Relaxed structures from a DFT study of star-C4 adsorbed on Si-terminated PtSi(011) (axes b < a < c)

They can include metastable forms and reference structures, such as a clean host or a free molecule. Learned potentials proposed many of the starting structures, and made any amorphous part.

A slab (C4Pt48Si48), relaxed in rev-vdW-DF2 with the first 48 atoms held:
100
Lattice="13.2958 0 0 -5.9615 11.8844 0 0 0 22.5" pbc="T T F"
Si 6.135 1.099 6
Si 12.101 1.52 6
Si 1.321 4.07 6
Si 7.286 4.491 6
Si -3.494 7.041 6
Si 2.472 7.462 6
Si 4.988 10.012 6
Si -2.342 10.433 6
Pt 3.877 0.831 6.859
Pt 8.06 2.352 6.859
Pt -0.938 3.802 6.859
Pt 3.245 5.323 6.859
Pt 7.544 6.773 6.859
Pt -1.569 8.294 6.859
Pt 2.729 9.744 6.859
Pt 6.912 11.265 6.859
Pt 10.164 0.376 7.21
Pt 1.167 1.826 7.21
Pt 5.35 3.347 7.21
Pt 9.648 4.797 7.21
Pt 0.535 6.318 7.21
Pt 4.834 7.768 7.21
Pt -4.279 9.289 7.21
Pt 0.019 10.739 7.21
Si 7.906 0.108 8.069
Si 10.422 2.658 8.069
Si 3.091 3.079 8.069
Si 5.607 5.629 8.069
Si -1.723 6.051 8.069
Si 0.793 8.601 8.069
Si 6.758 9.022 8.069
Si -4.021 11.572 8.069
Si 4.608 0.151 9.099
Si 7.124 2.701 9.099
Si -0.206 3.122 9.099
Si 2.31 5.672 9.099
Si 8.275 6.093 9.099
Si -2.505 8.643 9.099
Si 3.461 9.065 9.099
Si 5.977 11.615 9.099
Pt 0.567 0.984 9.958
Pt 4.866 2.433 9.958
Pt 9.049 3.955 9.958
Pt 0.051 5.405 9.958
Pt 4.234 6.926 9.958
Pt 8.533 8.376 9.958
Pt -0.58 9.897 9.958
Pt 3.719 11.347 9.958
Pt 1.536 7.947 10.212
Pt -3.263 10.871 10.245
Pt 6.953 0.454 10.315
Pt 11.169 1.987 10.271
Pt 2.158 3.434 10.288
Pt 6.357 4.947 10.315
Pt -2.679 6.413 10.282
Pt 5.811 9.378 10.276
Si 2.873 1.274 11.127
Si 8.935 1.649 11.136
Si 6.554 7.24 11.139
Si -0.773 7.674 11.117
Si 7.812 10.551 11.122
Si -1.992 4.271 11.162
Si 1.745 10.212 11.207
Si 4.117 4.592 11.275
Si 0.741 4.473 12.147
Si 3.284 7.182 12.14
Si -0.454 1.218 12.288
Si 5.528 1.663 12.32
Si 7.983 4.234 12.296
Si 9.257 7.574 12.321
Si -1.562 10.108 12.334
Si 4.397 10.601 12.258
Pt 0.96 6.816 12.642
Pt 10.544 1.045 13.032
Pt 1.533 2.346 13.018
Pt 9.987 5.357 13.043
Pt 5.206 8.355 13.039
Pt -3.873 9.886 13.038
Pt 3.602 0.437 13.226
Pt 7.783 1.941 13.199
Pt 5.609 4.027 13.155
Pt 6.678 10.798 13.187
Pt 0.396 11.273 13.184
Pt -1.186 3.469 13.271
Pt 7.262 6.434 13.289
Pt 2.574 9.397 13.323
Pt -1.67 7.785 13.363
Pt 2.837 4.801 13.619
Si 1.285 0.149 14.173
Si 9.774 3.165 14.175
Si -0.665 5.686 14.246
Si 7.531 8.71 14.17
Si 2.684 11.733 14.188
Si 3.845 2.682 14.316
Si 4.997 6.227 14.261
Si 0.159 9.064 14.38
C 1.231 5.854 14.586
C 1.745 8.269 14.905
C 3.406 6.313 15.109
C 2.143 6.913 15.127

A slab (C4Pt48Si48), relaxed in rev-vdW-DF2 with the first 48 atoms held:
100
Lattice="13.2958 0 0 -5.9615 11.8844 0 0 0 22.5" pbc="T T F"
Si 6.135 1.099 6
Si 12.101 1.52 6
Si 1.321 4.07 6
Si 7.286 4.491 6
Si -3.494 7.041 6
Si 2.472 7.462 6
Si 4.988 10.012 6
Si -2.342 10.433 6
Pt 3.877 0.831 6.859
Pt 8.06 2.352 6.859
Pt -0.938 3.802 6.859
Pt 3.245 5.323 6.859
Pt 7.544 6.773 6.859
Pt -1.569 8.294 6.859
Pt 2.729 9.744 6.859
Pt 6.912 11.265 6.859
Pt 10.164 0.376 7.21
Pt 1.167 1.826 7.21
Pt 5.35 3.347 7.21
Pt 9.648 4.797 7.21
Pt 0.535 6.318 7.21
Pt 4.834 7.768 7.21
Pt -4.279 9.289 7.21
Pt 0.019 10.739 7.21
Si 7.906 0.108 8.069
Si 10.422 2.658 8.069
Si 3.091 3.079 8.069
Si 5.607 5.629 8.069
Si -1.723 6.051 8.069
Si 0.793 8.601 8.069
Si 6.758 9.022 8.069
Si -4.021 11.572 8.069
Si 4.608 0.151 9.099
Si 7.124 2.701 9.099
Si -0.206 3.122 9.099
Si 2.31 5.672 9.099
Si 8.275 6.093 9.099
Si -2.505 8.643 9.099
Si 3.461 9.065 9.099
Si 5.977 11.615 9.099
Pt 0.567 0.984 9.958
Pt 4.866 2.433 9.958
Pt 9.049 3.955 9.958
Pt 0.051 5.405 9.958
Pt 4.234 6.926 9.958
Pt 8.533 8.376 9.958
Pt -0.58 9.897 9.958
Pt 3.719 11.347 9.958
Pt 5.799 9.381 10.241
Pt -3.273 10.857 10.198
Pt 6.979 0.467 10.253
Pt 11.151 1.969 10.315
Pt 2.146 3.442 10.289
Pt 6.349 4.93 10.268
Pt -2.665 6.417 10.258
Pt 1.515 7.883 10.277
Si 2.784 1.257 11.119
Si -1.957 4.281 11.111
Si 4.113 4.613 11.139
Si 6.529 7.237 11.095
Si 1.753 10.15 11.08
Si 7.792 10.564 11.087
Si 8.912 1.684 11.198
Si -0.746 7.702 11.16
Si 5.447 1.58 12.17
Si 4.428 10.566 12.245
Si -0.465 1.262 12.277
Si 8.06 4.17 12.25
Si 0.731 4.657 12.293
Si 3.248 7.114 12.281
Si 9.221 7.574 12.288
Pt 0.443 11.258 12.747
Pt 5.714 3.888 13.012
Pt 10.027 5.394 13.02
Pt 5.255 8.34 13
Pt 10.467 0.959 13.148
Pt 1.459 2.5 13.097
Pt 0.934 6.908 13.135
Pt -4.021 9.832 13.066
Pt -1.247 3.421 13.204
Pt 7.261 6.328 13.165
Pt 2.586 9.327 13.238
Pt 6.678 10.843 13.167
Pt 3.339 0.486 13.296
Pt 7.789 1.993 13.314
Pt 3.091 4.875 13.282
Pt -1.776 7.855 13.298
Si -1.772 10.218 13.673
Si 5.017 6.116 14.149
Si 9.808 3.171 14.188
Si -1.01 5.69 14.193
Si 7.439 8.637 14.168
Si 1.089 0.326 14.252
Si 3.994 2.676 14.277
Si 0.472 9.082 14.287
Si 2.731 11.545 14.303
C 7.153 0.622 14.783
C -0.407 10.629 14.826
C 4.676 1.09 14.908
C 5.793 0.223 15.054

A slab (C4Pt48Si48), relaxed in rev-vdW-DF2 with the first 48 atoms held:
100
Lattice="13.2958 0 0 -5.9615 11.8844 0 0 0 22.5" pbc="T T F"
Si 6.135 1.099 6
Si 12.101 1.52 6
Si 1.321 4.07 6
Si 7.286 4.491 6
Si -3.494 7.041 6
Si 2.472 7.462 6
Si 4.988 10.012 6
Si -2.342 10.433 6
Pt 3.877 0.831 6.859
Pt 8.06 2.352 6.859
Pt -0.938 3.802 6.859
Pt 3.245 5.323 6.859
Pt 7.544 6.773 6.859
Pt -1.569 8.294 6.859
Pt 2.729 9.744 6.859
Pt 6.912 11.265 6.859
Pt 10.164 0.376 7.21
Pt 1.167 1.826 7.21
Pt 5.35 3.347 7.21
Pt 9.648 4.797 7.21
Pt 0.535 6.318 7.21
Pt 4.834 7.768 7.21
Pt -4.279 9.289 7.21
Pt 0.019 10.739 7.21
Si 7.906 0.108 8.069
Si 10.422 2.658 8.069
Si 3.091 3.079 8.069
Si 5.607 5.629 8.069
Si -1.723 6.051 8.069
Si 0.793 8.601 8.069
Si 6.758 9.022 8.069
Si -4.021 11.572 8.069
Si 4.608 0.151 9.099
Si 7.124 2.701 9.099
Si -0.206 3.122 9.099
Si 2.31 5.672 9.099
Si 8.275 6.093 9.099
Si -2.505 8.643 9.099
Si 3.461 9.065 9.099
Si 5.977 11.615 9.099
Pt 0.567 0.984 9.958
Pt 4.866 2.433 9.958
Pt 9.049 3.955 9.958
Pt 0.051 5.405 9.958
Pt 4.234 6.926 9.958
Pt 8.533 8.376 9.958
Pt -0.58 9.897 9.958
Pt 3.719 11.347 9.958
Pt 11.178 2.018 10.224
Pt 6.353 4.932 10.248
Pt -2.677 6.409 10.224
Pt 6.954 0.459 10.262
Pt 2.128 3.426 10.317
Pt 1.546 7.929 10.275
Pt 5.797 9.369 10.268
Pt -3.251 10.872 10.284
Si 2.891 1.29 11.091
Si 8.838 1.753 11.114
Si 4.117 4.616 11.147
Si 6.507 7.218 11.113
Si -0.701 7.588 11.108
Si 7.819 10.512 11.103
Si -2.01 4.285 11.219
Si 1.704 10.208 11.2
Si -0.367 1.092 12.14
Si 4.394 10.458 12.234
Si 5.505 1.631 12.325
Si 0.609 4.653 12.319
Si 3.151 7.157 12.301
Si 9.165 7.648 12.275
Si -1.571 10.224 12.272
Si 8.044 4.163 12.427
Pt 10.582 0.962 12.648
Pt 5.67 3.958 13.025
Pt 9.961 5.525 12.966
Pt 0.873 6.999 13.046
Pt 5.142 8.242 13.036
Pt 0.398 11.328 13.019
Pt -3.877 9.912 13.126
Pt 3.49 0.513 13.232
Pt 2.857 4.787 13.172
Pt 7.213 6.376 13.203
Pt -1.795 7.96 13.186
Pt 6.644 10.63 13.17
Pt 7.841 1.87 13.323
Pt 2.519 9.457 13.367
Pt -1.425 3.54 13.508
Pt 1.132 2.374 13.589
Si 3.709 2.745 14.145
Si -1.146 5.845 14.178
Si 4.888 6.045 14.17
Si 0.169 9.164 14.163
Si 7.552 8.588 14.255
Si 3.048 11.782 14.341
Si -4.618 11.88 14.349
Si 9.825 2.603 14.48
C -0.571 2.121 14.716
C 10.589 0.911 14.89
C 6.955 11.667 15.006
C 12.071 0.91 15.092

A slab (C4Pt48Si48), relaxed in rev-vdW-DF2 with the first 48 atoms held:
100
Lattice="13.2958 0 0 -5.9615 11.8844 0 0 0 22.5" pbc="T T F"
Si 6.135 1.099 6
Si 12.101 1.52 6
Si 1.321 4.07 6
Si 7.286 4.491 6
Si -3.494 7.041 6
Si 2.472 7.462 6
Si 4.988 10.012 6
Si -2.342 10.433 6
Pt 3.877 0.831 6.859
Pt 8.06 2.352 6.859
Pt -0.938 3.802 6.859
Pt 3.245 5.323 6.859
Pt 7.544 6.773 6.859
Pt -1.569 8.294 6.859
Pt 2.729 9.744 6.859
Pt 6.912 11.265 6.859
Pt 10.164 0.376 7.21
Pt 1.167 1.826 7.21
Pt 5.35 3.347 7.21
Pt 9.648 4.797 7.21
Pt 0.535 6.318 7.21
Pt 4.834 7.768 7.21
Pt -4.279 9.289 7.21
Pt 0.019 10.739 7.21
Si 7.906 0.108 8.069
Si 10.422 2.658 8.069
Si 3.091 3.079 8.069
Si 5.607 5.629 8.069
Si -1.723 6.051 8.069
Si 0.793 8.601 8.069
Si 6.758 9.022 8.069
Si -4.021 11.572 8.069
Si 4.608 0.151 9.099
Si 7.124 2.701 9.099
Si -0.206 3.122 9.099
Si 2.31 5.672 9.099
Si 8.275 6.093 9.099
Si -2.505 8.643 9.099
Si 3.461 9.065 9.099
Si 5.977 11.615 9.099
Pt 0.567 0.984 9.958
Pt 4.866 2.433 9.958
Pt 9.049 3.955 9.958
Pt 0.051 5.405 9.958
Pt 4.234 6.926 9.958
Pt 8.533 8.376 9.958
Pt -0.58 9.897 9.958
Pt 3.719 11.347 9.958
Pt 2.126 3.434 10.243
Pt -2.645 6.429 10.205
Pt 1.53 7.909 10.22
Pt 6.958 0.472 10.26
Pt 11.191 1.957 10.278
Pt 6.277 4.891 10.284
Pt 5.788 9.412 10.304
Pt -3.288 10.863 10.266
Si 6.581 7.261 10.917
Si 2.847 1.294 11.116
Si 8.963 1.602 11.121
Si -1.794 4.237 11.138
Si 1.689 10.196 11.104
Si 4.058 4.605 11.151
Si -0.682 7.529 11.203
Si 7.791 10.525 11.188
Si 7.77 4.021 12.095
Si -0.462 1.293 12.302
Si 5.491 1.622 12.327
Si 3.347 7.112 12.282
Si -1.617 10.009 12.339
Si 4.417 10.58 12.274
Pt 9.751 5.279 12.512
Si 0.665 4.652 12.576
Pt 7.114 6.349 12.918
Pt 1.096 6.924 12.944
Pt 1.557 2.467 13.024
Pt -3.975 9.862 13.049
Pt 0.37 11.264 12.995
Pt 10.519 0.964 13.091
Pt 3.542 0.341 13.188
Pt 7.861 1.841 13.236
Pt 5.151 8.388 13.204
Pt 2.494 9.378 13.181
Pt 3.217 4.836 13.345
Pt 6.674 10.926 13.315
Pt -1.31 3.455 13.368
Si 9.399 7.54 13.384
Pt -1.584 7.661 13.42
Pt 5.825 3.681 13.622
Si 9.666 3.194 14.132
Si 0.29 8.968 14.135
Si 1.306 0.227 14.17
Si 3.767 2.583 14.217
Si 7.276 8.714 14.221
Si 2.683 11.595 14.177
Si 5.004 6.163 14.444
Si -2.153 5.491 14.624
C 9.258 4.919 14.726
C 8.181 7.142 14.736
C 6.611 5.211 14.888
C 7.965 5.694 14.96
